Relaxed structures from a DFT study of AlH2 adsorbed on W(110)

They can include metastable forms and reference structures, such as a clean host or a free molecule. Learned potentials proposed many of the starting structures, and made any amorphous part.

A slab (AlH2W64), relaxed in rev-vdW-DF2 with the first 32 atoms held:
67
Lattice="10.9878 0 0 -3.6626 10.3594 0 0 0 22.5" pbc="T T F"
W 0 0 6
W 2.747 0 6
W 5.494 0 6
W 8.241 0 6
W -0.916 2.59 6
W 1.831 2.59 6
W 4.578 2.59 6
W 7.325 2.59 6
W -1.831 5.18 6
W 0.916 5.18 6
W 3.663 5.18 6
W 6.41 5.18 6
W -2.747 7.769 6
W 0 7.769 6
W 2.747 7.769 6
W 5.494 7.769 6
W 0.916 1.295 8.243
W 3.663 1.295 8.243
W 6.41 1.295 8.243
W 9.156 1.295 8.243
W 0 3.885 8.243
W 2.747 3.885 8.243
W 5.494 3.885 8.243
W 8.241 3.885 8.243
W -0.916 6.475 8.243
W 1.831 6.475 8.243
W 4.578 6.475 8.243
W 7.325 6.475 8.243
W -1.831 9.064 8.243
W 0.916 9.064 8.243
W 3.663 9.064 8.243
W 6.41 9.064 8.243
W 0.002 0.004 10.492
W 2.755 0.011 10.472
W 5.498 0 10.49
W -0.915 2.592 10.488
W 1.829 2.594 10.49
W 4.58 2.593 10.491
W 7.329 2.583 10.489
W 0.909 5.185 10.491
W 3.655 5.181 10.489
W 6.402 5.168 10.469
W 9.148 5.185 10.493
W -2.743 7.775 10.476
W 0.003 7.772 10.492
W 2.749 7.771 10.488
W 5.502 7.763 10.494
W 4.585 10.355 10.491
W 3.652 1.279 12.65
W 5.488 3.876 12.634
W 8.25 3.868 12.649
W 4.56 6.477 12.649
W 0.905 1.299 12.665
W 6.41 1.288 12.656
W 9.159 1.292 12.659
W -0.006 3.899 12.658
W 2.74 3.882 12.656
W 7.302 6.441 12.724
W -0.908 6.497 12.689
W 1.827 6.475 12.659
W -1.807 9.099 12.664
W 0.923 9.055 12.664
W 3.678 9.064 12.658
W 6.427 9.081 12.687
H 7.198 6.332 14.539
Al -2.739 7.766 14.778
H -2.634 7.928 16.354

A slab (AlH2W64), relaxed in rev-vdW-DF2 with the first 32 atoms held:
67
Lattice="10.9878 0 0 -3.6626 10.3594 0 0 0 22.5" pbc="T T F"
W 0 0 6
W 2.747 0 6
W 5.494 0 6
W 8.241 0 6
W -0.916 2.59 6
W 1.831 2.59 6
W 4.578 2.59 6
W 7.325 2.59 6
W -1.831 5.18 6
W 0.916 5.18 6
W 3.663 5.18 6
W 6.41 5.18 6
W -2.747 7.769 6
W 0 7.769 6
W 2.747 7.769 6
W 5.494 7.769 6
W 0.916 1.295 8.243
W 3.663 1.295 8.243
W 6.41 1.295 8.243
W 9.156 1.295 8.243
W 0 3.885 8.243
W 2.747 3.885 8.243
W 5.494 3.885 8.243
W 8.241 3.885 8.243
W -0.916 6.475 8.243
W 1.831 6.475 8.243
W 4.578 6.475 8.243
W 7.325 6.475 8.243
W -1.831 9.064 8.243
W 0.916 9.064 8.243
W 3.663 9.064 8.243
W 6.41 9.064 8.243
W 2.742 0.001 10.491
W 10.979 0.006 10.494
W -0.913 2.593 10.491
W 1.833 2.59 10.49
W 4.577 2.591 10.495
W 7.331 2.59 10.488
W -1.825 5.187 10.473
W 0.921 5.179 10.489
W 3.67 5.175 10.494
W 6.41 5.181 10.492
W -2.751 7.777 10.485
W -0.001 7.768 10.488
W 2.748 7.764 10.489
W 5.494 7.77 10.488
W 1.822 10.349 10.465
W 4.578 10.352 10.488
W 6.374 1.246 12.646
W -0.913 6.465 12.64
W 0.919 9.075 12.642
W 0.909 1.294 12.659
W 3.655 1.306 12.665
W 9.147 1.305 12.713
W 0.009 3.874 12.66
W 2.759 3.89 12.66
W 5.495 3.862 12.722
W 8.282 3.923 12.675
W 1.827 6.477 12.659
W 4.566 6.475 12.655
W 7.309 6.495 12.667
W -1.837 9.059 12.653
W 3.673 9.062 12.664
W 6.402 9.075 12.66
H 7.043 4.827 13.81
Al 7.451 2.407 14.733
H 7.38 2.565 16.314

A slab (AlH2W64), relaxed in rev-vdW-DF2 with the first 32 atoms held:
67
Lattice="10.9878 0 0 -3.6626 10.3594 0 0 0 22.5" pbc="T T F"
W 0 0 6
W 2.747 0 6
W 5.494 0 6
W 8.241 0 6
W -0.916 2.59 6
W 1.831 2.59 6
W 4.578 2.59 6
W 7.325 2.59 6
W -1.831 5.18 6
W 0.916 5.18 6
W 3.663 5.18 6
W 6.41 5.18 6
W -2.747 7.769 6
W 0 7.769 6
W 2.747 7.769 6
W 5.494 7.769 6
W 0.916 1.295 8.243
W 3.663 1.295 8.243
W 6.41 1.295 8.243
W 9.156 1.295 8.243
W 0 3.885 8.243
W 2.747 3.885 8.243
W 5.494 3.885 8.243
W 8.241 3.885 8.243
W -0.916 6.475 8.243
W 1.831 6.475 8.243
W 4.578 6.475 8.243
W 7.325 6.475 8.243
W -1.831 9.064 8.243
W 0.916 9.064 8.243
W 3.663 9.064 8.243
W 6.41 9.064 8.243
W 2.747 0.002 10.49
W 5.487 0.005 10.497
W 8.237 0.001 10.493
W 1.82 2.598 10.491
W 4.577 2.59 10.49
W 7.32 2.592 10.492
W 10.065 2.58 10.481
W -1.818 5.17 10.502
W 0.922 5.189 10.481
W 3.676 5.187 10.468
W 6.415 5.178 10.485
W -2.744 7.764 10.485
W -0.004 7.773 10.492
W 2.744 7.773 10.493
W 5.493 7.77 10.489
W 7.323 10.344 10.468
W 0.894 1.247 12.64
W 2.784 3.921 12.641
W 4.572 6.466 12.642
W 6.416 9.074 12.642
W 3.638 1.312 12.696
W 6.396 1.294 12.659
W 9.143 1.3 12.654
W 5.502 3.88 12.664
W 8.229 3.888 12.663
W -0.923 6.485 12.663
W 1.822 6.486 12.653
W 7.323 6.476 12.654
W -1.824 9.058 12.664
W 0.912 9.077 12.659
W 3.665 9.063 12.665
W -0.015 3.895 12.776
H -0.095 3.951 14.588
Al 1.42 2.879 14.772
H 1.618 2.739 16.34

A slab (AlH2W64), relaxed in rev-vdW-DF2 with the first 32 atoms held:
67
Lattice="10.9878 0 0 -3.6626 10.3594 0 0 0 22.5" pbc="T T F"
W 0 0 6
W 2.747 0 6
W 5.494 0 6
W 8.241 0 6
W -0.916 2.59 6
W 1.831 2.59 6
W 4.578 2.59 6
W 7.325 2.59 6
W -1.831 5.18 6
W 0.916 5.18 6
W 3.663 5.18 6
W 6.41 5.18 6
W -2.747 7.769 6
W 0 7.769 6
W 2.747 7.769 6
W 5.494 7.769 6
W 0.916 1.295 8.243
W 3.663 1.295 8.243
W 6.41 1.295 8.243
W 9.156 1.295 8.243
W 0 3.885 8.243
W 2.747 3.885 8.243
W 5.494 3.885 8.243
W 8.241 3.885 8.243
W -0.916 6.475 8.243
W 1.831 6.475 8.243
W 4.578 6.475 8.243
W 7.325 6.475 8.243
W -1.831 9.064 8.243
W 0.916 9.064 8.243
W 3.663 9.064 8.243
W 6.41 9.064 8.243
W 2.739 0.004 10.495
W 5.485 0.004 10.49
W 8.235 -0.001 10.491
W -0.913 2.582 10.487
W 1.828 2.596 10.483
W 4.574 2.593 10.497
W 7.326 2.589 10.481
W -1.823 5.176 10.492
W 0.925 5.187 10.488
W 3.667 5.189 10.477
W 6.416 5.177 10.491
W -2.743 7.765 10.494
W 0 7.773 10.484
W 2.744 7.774 10.494
W 5.493 7.768 10.494
W 7.315 10.348 10.469
W 9.146 1.294 12.649
W 6.404 9.051 12.646
W 0.881 1.243 12.688
W 3.699 1.308 12.68
W 6.421 1.303 12.654
W -0.011 3.898 12.693
W 2.772 3.905 12.697
W 5.532 3.897 12.652
W 8.248 3.882 12.66
W -0.913 6.477 12.657
W 1.825 6.481 12.652
W 4.574 6.476 12.653
W 7.325 6.471 12.662
W -1.822 9.043 12.652
W 0.911 9.081 12.658
W 3.662 9.067 12.659
H 3.42 2.786 14.079
H 1.4 1.064 14.486
Al 1.414 2.842 14.731

A slab (AlH2W64), relaxed in rev-vdW-DF2 with the first 32 atoms held:
67
Lattice="10.9878 0 0 -3.6626 10.3594 0 0 0 22.5" pbc="T T F"
W 0 0 6
W 2.747 0 6
W 5.494 0 6
W 8.241 0 6
W -0.916 2.59 6
W 1.831 2.59 6
W 4.578 2.59 6
W 7.325 2.59 6
W -1.831 5.18 6
W 0.916 5.18 6
W 3.663 5.18 6
W 6.41 5.18 6
W -2.747 7.769 6
W 0 7.769 6
W 2.747 7.769 6
W 5.494 7.769 6
W 0.916 1.295 8.243
W 3.663 1.295 8.243
W 6.41 1.295 8.243
W 9.156 1.295 8.243
W 0 3.885 8.243
W 2.747 3.885 8.243
W 5.494 3.885 8.243
W 8.241 3.885 8.243
W -0.916 6.475 8.243
W 1.831 6.475 8.243
W 4.578 6.475 8.243
W 7.325 6.475 8.243
W -1.831 9.064 8.243
W 0.916 9.064 8.243
W 3.663 9.064 8.243
W 6.41 9.064 8.243
W 5.486 0.007 10.494
W 8.232 0.005 10.493
W 10.98 0.001 10.494
W 1.837 2.58 10.494
W 4.569 2.599 10.485
W 7.324 2.591 10.491
W 10.07 2.592 10.485
W -1.824 5.177 10.487
W 0.928 5.172 10.496
W 3.675 5.19 10.482
W 6.425 5.191 10.468
W -2.745 7.771 10.494
W 0.003 7.762 10.485
W 2.745 7.772 10.486
W 5.49 7.774 10.494
W -0.92 10.342 10.471
W 0.887 1.285 12.642
W 7.321 6.472 12.648
W -1.842 9.049 12.645
W 3.636 1.232 12.695
W 6.41 1.308 12.681
W 9.143 1.296 12.659
W -0.011 3.882 12.667
W 2.704 3.917 12.742
W 5.54 3.923 12.651
W 8.263 3.882 12.658
W -0.914 6.468 12.656
W 1.824 6.486 12.662
W 4.571 6.491 12.652
W 0.918 9.034 12.651
W 3.655 9.078 12.661
W 6.404 9.06 12.665
H 3.488 1.3 14.563
H 2.664 3.748 14.585
Al 4.291 2.875 14.651
